Relaxed point defects in K4Hf5O12 (P-3m1)

Each is one defect in a periodic cell, named by the atoms that it adds and removes. Nearby atoms may have rearranged, and its site needn't be the most stable one. Unless it was free, the lattice is the bulk crystal's, which may come from another functional.

One O vacancy (Hf15K12O35), relaxed in r2SCAN:
62
Lattice="-8.6792 -5.0109 0 8.6792 -5.0109 0 0 0 10.372" pbc="T T T"
Hf -2.886 -5.015 0.011
O -1.42 -9.2 1.245
K 0.013 -6.689 1.167
O 1.471 -4.192 1.245
K -2.878 -1.677 1.172
K 2.907 -1.68 1.172
O -2.88 -6.674 1.262
O 2.898 -6.674 1.255
O -7.236 -4.184 1.255
O -4.314 -4.191 1.256
O -1.446 -4.191 1.262
O 4.339 -4.197 1.258
O 0.018 -1.66 1.258
Hf 5.802 -3.354 2.245
Hf -5.775 -3.347 2.248
Hf 0.019 -3.348 2.245
K -2.877 -5.02 3.346
K 2.911 -5.018 3.343
K 0.015 -0.012 3.343
O -1.51 -7.597 3.909
O 1.56 -7.582 3.936
O -5.775 -4.936 3.893
O 0.039 -4.916 3.909
O 5.803 -4.93 3.914
O -4.399 -2.553 3.893
O -1.339 -2.562 3.916
O 1.384 -2.56 3.914
O 4.443 -2.57 3.916
Hf -5.765 -6.69 4.936
Hf 0.026 -6.696 4.926
Hf -2.875 -1.685 4.936
Hf -2.863 -8.364 5.43
Hf -5.732 -3.372 5.418
Hf 0.026 -3.361 5.43
O -4.386 -7.466 6.459
O -1.31 -7.484 6.453
O -5.774 -5.11 6.46
O 0.04 -5.145 6.453
O 5.816 -5.121 6.458
O -4.248 -2.467 6.46
O -1.513 -2.49 6.459
O 1.556 -2.477 6.458
K -2.88 -5.019 7.034
K 2.935 -4.982 7.029
K -0.004 -0.051 7.029
Hf -5.766 -6.687 8.128
Hf -0.001 -6.68 8.129
Hf -2.878 -1.684 8.128
O 0.027 -8.381 9.091
O 1.486 -5.855 9.091
O -4.306 -5.846 9.117
O -1.445 -5.847 9.116
O 4.349 -5.847 9.118
O -2.876 -3.369 9.117
O 2.916 -3.362 9.117
O -1.417 -0.844 9.117
O 1.452 -0.843 9.118
K -5.769 -3.351 9.225
K 5.799 -3.355 9.209
K 0.019 -3.344 9.209
Hf -8.662 -5.018 10.368
Hf 2.908 -5.022 10.368
